Relaxed crystal structures

Li2Mg5N4 (I-42m), relaxed in r2SCAN:
{"group": "I-42m", "cell": {"a": 5.047, "c": 9.712}, "sites": [["Mg", "2b", 0, 0, 0.5], ["Mg", "4c", 0, 0.5, 0], ["Mg", "4e", 0, 0, 0.2181], ["Li", "4d", 0, 0.5, 0.25], ["N", "8i", 0.2694, 0.2694, 0.1283]]}

Na4MgMoN4 (I222), relaxed in r2SCAN:
{"group": "I222", "cell": {"a": 5.645, "b": 9.609, "c": 5.43}, "sites": [["Mo", "2a", 0, 0, 0], ["Mg", "2c", 0, 0, 0.5], ["N", "8k", 0.1897, 0.1016, 0.2193], ["Na", "8k", 0.1004, 0.3408, 0.258]]}

Li4MgN2 (P63mc), relaxed in r2SCAN:
{"group": "P6_3mc", "cell": {"a": 3.512, "c": 12.104}, "sites": [["N", "2a", 0, 0, 0], ["N", "2b", "1/3", "2/3", 0.2406], ["Mg", "2b", "1/3", "2/3", 0.0536], ["Li", "2b", "1/3", "2/3", 0.4281], ["Li", "2b", "1/3", "2/3", 0.7469], ["Li", "2a", 0, 0, 0.1672], ["Li", "2a", 0, 0, 0.339]]}

Li4MgN2 (C2/m), relaxed in r2SCAN:
{"group": "C2/m", "cell": {"a": 13.472, "b": 3.589, "c": 6.211, "beta": 99.49}, "sites": [["N", "4i", 0.103, 0, 0.1942], ["N", "4i", 0.6071, 0, 0.7081], ["Mg", "4i", 0.0572, 0, 0.8401], ["Li", "4i", 0.5547, 0, 0.3702], ["Li", "4i", 0.1399, 0, 0.5212], ["Li", "4i", 0.6285, 0, 0.074], ["Li", "4i", 0.2497, 0, 0.2275]]}

Li10Mg4MoN8 (I-4m2), relaxed in HSEsol:
{"group": "I-4m2", "cell": {"a": 6.931, "c": 9.735}, "sites": [["Mo", "2a", 0, 0, 0], ["Mg", "2b", 0, 0, 0.5], ["Mg", "2c", 0, 0.5, 0.25], ["Mg", "4f", 0, 0.5, 0.9843], ["Li", "4e", 0, 0, 0.2617], ["Li", "8g", 0.2594, 0.2594, 0], ["Li", "8h", 0.2552, 0.7552, 0.25], ["N", "8i", 0.2186, 0, 0.1087], ["N", "8i", 0.2563, 0, 0.6171]]}

Li15Mg3N7 (P3m1), relaxed in r2SCAN:
{"group": "P3m1", "cell": {"a": 3.528, "c": 21.207}, "sites": [["N", "1a", 0, 0, 0], ["N", "1b", "1/3", "2/3", 0.13], ["N", "1c", "2/3", "1/3", 0.2715], ["N", "1a", 0, 0, 0.4096], ["N", "1c", "2/3", "1/3", 0.5587], ["N", "1a", 0, 0, 0.7065], ["N", "1c", "2/3", "1/3", 0.8548], ["Mg", "1b", "1/3", "2/3", 0.0254], ["Mg", "1a", 0, 0, 0.1066], ["Mg", "1a", 0, 0, 0.2992], ["Li", "1b", "1/3", "2/3", 0.2283], ["Li", "1c", "2/3", "1/3", 0.1757], ["Li", "1c", "2/3", "1/3", 0.3654], ["Li", "1b", "1/3", "2/3", 0.4094], ["Li", "1c", "2/3", "1/3", 0.464], ["Li", "1a", 0, 0, 0.508], ["Li", "1b", "1/3", "2/3", 0.5598], ["Li", "1a", 0, 0, 0.6107], ["Li", "1c", "2/3", "1/3", 0.6566], ["Li", "1b", "1/3", "2/3", 0.7077], ["Li", "1c", "2/3", "1/3", 0.7589], ["Li", "1a", 0, 0, 0.8042], ["Li", "1b", "1/3", "2/3", 0.8562], ["Li", "1a", 0, 0, 0.9056], ["Li", "1c", "2/3", "1/3", 0.9551]]}

Li11Mg2N5 (P63/mmc), relaxed in r2SCAN:
{"group": "P6_3/mmc", "cell": {"a": 3.522, "c": 30.419}, "sites": [["N", "4f", "1/3", "2/3", 0.0492], ["N", "4e", 0, 0, 0.1462], ["N", "2c", "1/3", "2/3", 0.25], ["Mg", "4e", 0, 0, 0.0677], ["Li", "4f", "1/3", "2/3", 0.9816], ["Li", "4f", "1/3", "2/3", 0.1143], ["Li", "4f", "1/3", "2/3", 0.8549], ["Li", "4f", "1/3", "2/3", 0.1832], ["Li", "4e", 0, 0, 0.2141], ["Li", "2d", "1/3", "2/3", 0.75]]}

Li15Mg3N7 (P3m1), relaxed in r2SCAN:
{"group": "P3m1", "cell": {"a": 3.552, "c": 24.117}, "sites": [["N", "1a", 0, 0, 0], ["N", "1b", "1/3", "2/3", 0.1198], ["N", "1c", "2/3", "1/3", 0.2393], ["N", "1a", 0, 0, 0.3589], ["N", "1a", 0, 0, 0.5186], ["N", "1a", 0, 0, 0.6788], ["N", "1a", 0, 0, 0.8391], ["Mg", "1b", "1/3", "2/3", 0.0337], ["Mg", "1c", "2/3", "1/3", 0.1533], ["Mg", "1a", 0, 0, 0.2731], ["Li", "1c", "2/3", "1/3", 0.9787], ["Li", "1a", 0, 0, 0.0944], ["Li", "1b", "1/3", "2/3", 0.2142], ["Li", "1c", "2/3", "1/3", 0.3413], ["Li", "1b", "1/3", "2/3", 0.3698], ["Li", "1a", 0, 0, 0.4374], ["Li", "1b", "1/3", "2/3", 0.5241], ["Li", "1c", "2/3", "1/3", 0.5111], ["Li", "1a", 0, 0, 0.5976], ["Li", "1b", "1/3", "2/3", 0.684], ["Li", "1c", "2/3", "1/3", 0.6715], ["Li", "1a", 0, 0, 0.7577], ["Li", "1b", "1/3", "2/3", 0.845], ["Li", "1c", "2/3", "1/3", 0.8311], ["Li", "1a", 0, 0, 0.9178]]}
